Relaxed structures from a DFT study of monolayer HfSe2 on a polar monolayer of α-In2Se3-type In2S3; 1×1 on 1×1 cells, the polar layer strained to fit

They can include metastable forms, forms that only their symmetry keeps from distorting, and reference structures, such as a clean host or a free molecule. Many lattices were held, and may come from another functional.

A free-standing sheet (2 In and 3 S atoms), relaxed in r2SCAN+rVV10 with the lattice free:
5
Lattice="3.3495 -1.9338 0 3.3495 1.9338 0 0 0 21" pbc="T T F"
S 0 0 7.317
In 2.233 0 8.464
S 2.233 0 10.847
In 4.466 0 12.478
S 0 0 13.68

A free-standing sheet (2 In and 3 S atoms), relaxed in r2SCAN+rVV10:
5
Lattice="3.2462 -1.8742 0 3.2462 1.8742 0 0 0 21" pbc="T T F"
S 0 0 7.238
In 2.164 0 8.457
S 2.164 0 10.836
In 4.328 0 12.5
S 0 0 13.762

A free-standing sheet (2 In and 3 S atoms), relaxed in rev-vdW-DF2 with the lattice free:
5
Lattice="3.3693 -1.9453 0 3.3693 1.9453 0 0 0 21" pbc="T T F"
S 0 0 7.288
In 2.246 0 8.454
S 2.246 0 10.859
In 4.492 0 12.485
S 0 0 13.707

A free-standing sheet (2 In and 3 S atoms), relaxed in rev-vdW-DF2:
5
Lattice="3.2338 -1.867 0 3.2338 1.867 0 0 0 21" pbc="T T F"
S 0 0 7.187
In 2.156 0 8.445
S 2.156 0 10.844
In 4.312 0 12.516
S 0 0 13.814

A free-standing sheet (1 Hf, 2 In, 3 S and 2 Se atoms), loosely relaxed in rev-vdW-DF2:
8
Lattice="3.2338 -1.867 0 3.2338 1.867 0 0 0 27" pbc="T T F"
S 4.312 0 6.799
In 0 0 8.057
S 0 0 10.459
In 2.156 0 12.128
S 4.312 0 13.433
Se 4.312 0 17.022
Hf 0 0 18.602
Se 2.156 0 20.186

A free-standing sheet (1 Hf, 2 In, 3 S and 2 Se atoms), loosely relaxed in rev-vdW-DF2:
8
Lattice="3.2338 -1.867 0 3.2338 1.867 0 0 0 27" pbc="T T F"
S 4.312 0 7.076
In 0 0 8.335
S 0 0 10.737
In 2.156 0 12.405
S 4.312 0 13.71
Se 2.156 0 16.793
Hf 4.312 0 18.376
Se 0 0 19.958

A free-standing sheet (1 Hf, 2 In, 3 S and 2 Se atoms), loosely relaxed in rev-vdW-DF2:
8
Lattice="3.2338 -1.867 0 3.2338 1.867 0 0 0 27" pbc="T T F"
S 4.312 0 7.113
In 0 0 8.371
S 0 0 10.773
In 2.156 0 12.44
S 4.312 0 13.745
Se 2.156 0 16.733
Hf 0 0 18.316
Se 4.312 0 19.899

A free-standing sheet (1 Hf, 2 In, 3 S and 2 Se atoms), loosely relaxed in rev-vdW-DF2:
8
Lattice="3.2338 -1.867 0 3.2338 1.867 0 0 0 27" pbc="T T F"
S 4.312 0 7.084
In 0 0 8.343
S 0 0 10.744
In 2.156 0 12.414
S 4.312 0 13.717
Se 0 0 16.78
Hf 4.312 0 18.364
Se 2.156 0 19.945

A free-standing sheet (1 Hf, 2 In, 3 S and 2 Se atoms), loosely relaxed in rev-vdW-DF2:
8
Lattice="3.2338 -1.867 0 3.2338 1.867 0 0 0 27" pbc="T T F"
S 4.312 0 6.803
In 0 0 8.061
S 0 0 10.463
In 2.156 0 12.131
S 4.312 0 13.436
Se 4.312 0 17.016
Hf 2.156 0 18.597
Se 0 0 20.18

A free-standing sheet (1 Hf, 2 In, 3 S and 2 Se atoms), relaxed in r2SCAN+rVV10:
8
Lattice="3.2462 -1.8742 0 3.2462 1.8742 0 0 0 27" pbc="T T F"
S 4.328 0 7.164
In 0 0 8.383
S 0 0 10.762
In 2.164 0 12.424
S 4.328 0 13.688
Se 0 0 16.75
Hf 2.164 0 18.308
Se 4.328 0 19.867

A free-standing sheet (1 Hf, 2 In, 3 S and 2 Se atoms), loosely relaxed in rev-vdW-DF2:
8
Lattice="3.2338 -1.867 0 3.2338 1.867 0 0 0 27" pbc="T T F"
S 2.156 0 7.098
In 0 0 8.396
S 4.312 0 10.068
In 4.312 0 12.467
S 2.156 0 13.729
Se 4.312 0 16.759
Hf 0 0 18.342
Se 2.156 0 19.925

A free-standing sheet (1 Hf, 2 In, 3 S and 2 Se atoms), loosely relaxed in rev-vdW-DF2:
8
Lattice="3.2338 -1.867 0 3.2338 1.867 0 0 0 27" pbc="T T F"
S 2.156 0 6.786
In 0 0 8.084
S 4.312 0 9.756
In 4.312 0 12.154
S 2.156 0 13.415
Se 2.156 0 17.046
Hf 4.312 0 18.627
Se 0 0 20.21

A free-standing sheet (1 Hf, 2 In, 3 S and 2 Se atoms), loosely relaxed in rev-vdW-DF2:
8
Lattice="3.2338 -1.867 0 3.2338 1.867 0 0 0 27" pbc="T T F"
S 2.156 0 7.081
In 0 0 8.379
S 4.312 0 10.051
In 4.312 0 12.45
S 2.156 0 13.712
Se 0 0 16.786
Hf 2.156 0 18.371
Se 4.312 0 19.953

A free-standing sheet (1 Hf, 2 In, 3 S and 2 Se atoms), loosely relaxed in rev-vdW-DF2:
8
Lattice="3.2338 -1.867 0 3.2338 1.867 0 0 0 27" pbc="T T F"
S 2.156 0 6.785
In 0 0 8.083
S 4.312 0 9.755
In 4.312 0 12.153
S 2.156 0 13.414
Se 2.156 0 17.048
Hf 0 0 18.629
Se 4.312 0 20.211

A free-standing sheet (1 Hf, 2 In, 3 S and 2 Se atoms), loosely relaxed in rev-vdW-DF2:
8
Lattice="3.2338 -1.867 0 3.2338 1.867 0 0 0 27" pbc="T T F"
S 2.156 0 7.074
In 0 0 8.372
S 4.312 0 10.044
In 4.312 0 12.443
S 2.156 0 13.705
Se 4.312 0 16.798
Hf 2.156 0 18.382
Se 0 0 19.964

A free-standing sheet (1 Hf, 2 In, 3 S and 2 Se atoms), relaxed in r2SCAN+rVV10:
8
Lattice="3.2462 -1.8742 0 3.2462 1.8742 0 0 0 27" pbc="T T F"
S 2.164 0 7.16
In 0 0 8.422
S 4.328 0 10.086
In 4.328 0 12.464
S 2.164 0 13.682
Se 0 0 16.757
Hf 4.328 0 18.316
Se 2.164 0 19.875

A free-standing sheet (1 Hf, 2 In, 3 S and 2 Se atoms), relaxed in rev-vdW-DF2:
8
Lattice="3.2338 -1.867 0 3.2338 1.867 0 0 0 27" pbc="T T F"
S 4.312 0 7.126
In 0 0 8.385
S 0 0 10.786
In 2.156 0 12.454
S 4.312 0 13.757
Se 0 0 16.711
Hf 2.156 0 18.294
Se 4.312 0 19.877

A free-standing sheet (1 Hf, 2 In, 3 S and 2 Se atoms), relaxed in rev-vdW-DF2:
8
Lattice="3.2338 -1.867 0 3.2338 1.867 0 0 0 27" pbc="T T F"
S 2.156 0 7.112
In 0 0 8.41
S 4.312 0 10.082
In 4.312 0 12.481
S 2.156 0 13.742
Se 0 0 16.736
Hf 4.312 0 18.319
Se 2.156 0 19.902

A free-standing sheet (2 In and 3 S atoms), relaxed in optB86b-vdW with the lattice free:
5
Lattice="3.3621 -1.9411 0 3.3621 1.9411 0 0 0 21" pbc="T T F"
S 0 0 7.287
In 2.241 0 8.456
S 2.241 0 10.859
In 4.483 0 12.484
S 0 0 13.708

A free-standing sheet (2 In and 3 S atoms), relaxed in optB86b-vdW:
5
Lattice="3.229 -1.8642 0 3.229 1.8642 0 0 0 21" pbc="T T F"
S 0 0 7.186
In 2.153 0 8.447
S 2.153 0 10.843
In 4.305 0 12.515
S 0 0 13.815

A free-standing sheet (1 Hf, 2 In, 3 S and 2 Se atoms), relaxed in optB86b-vdW:
8
Lattice="3.229 -1.8642 0 3.229 1.8642 0 0 0 27" pbc="T T F"
S 4.305 0 7.121
In 0 0 8.382
S 0 0 10.78
In 2.153 0 12.449
S 4.305 0 13.753
Se 0 0 16.713
Hf 2.153 0 18.298
Se 4.305 0 19.884

A free-standing sheet (1 Hf, 2 In, 3 S and 2 Se atoms), relaxed in optB86b-vdW:
8
Lattice="3.229 -1.8642 0 3.229 1.8642 0 0 0 27" pbc="T T F"
S 2.153 0 7.106
In 0 0 8.406
S 4.305 0 10.078
In 4.305 0 12.475
S 2.153 0 13.737
Se 0 0 16.738
Hf 4.305 0 18.323
Se 2.153 0 19.908
